Relaxed surfaces of Cu2TiAl (Fm-3m)

Miller indices refer to the conventional cell with roughly a = 6.0 Å. A slab's termination, or an adsorbate's site, needn't be the most stable one. Unless it was free, the lattice is the bulk crystal's, which may come from another functional.

A (110) slab with N added as an adsorbate (Al8Cu16NTi8), relaxed in RPBE with the first 16 atoms held:
33
Lattice="4.3059 6.0894 0 -4.3059 6.0894 0 0 0 21.1588" pbc="T T F"
Ti 0 0 6.135
Al 0 3.045 6.095
Cu -2.153 4.601 6.097
Cu 2.153 4.601 6.097
Ti 0 6.089 6.135
Cu -2.153 7.578 6.097
Cu 2.153 7.578 6.097
Al 0 9.134 6.095
Ti -2.153 3.045 8.229
Ti 2.153 3.045 8.229
Al -2.153 6.089 8.249
Al 2.153 6.089 8.249
Cu 0 1.507 8.269
Cu 0 4.583 8.269
Cu 0 7.596 8.269
Cu 0 10.672 8.269
Al 0 3.045 10.266
Cu -2.207 4.546 10.37
Cu 2.207 4.546 10.37
Cu -2.099 7.634 10.37
Cu 2.099 7.634 10.37
Al 0 9.134 10.436
Ti 0 0.085 10.537
Ti 0 6.004 10.538
Ti -1.715 3.046 12.535
Ti 1.715 3.046 12.535
Al -2.153 6.09 12.513
Al 2.153 6.09 12.513
Cu 0 7.746 12.59
Cu 0 10.523 12.59
Cu 0 1.014 13.133
Cu 0 5.077 13.135
N 0 3.045 13.394
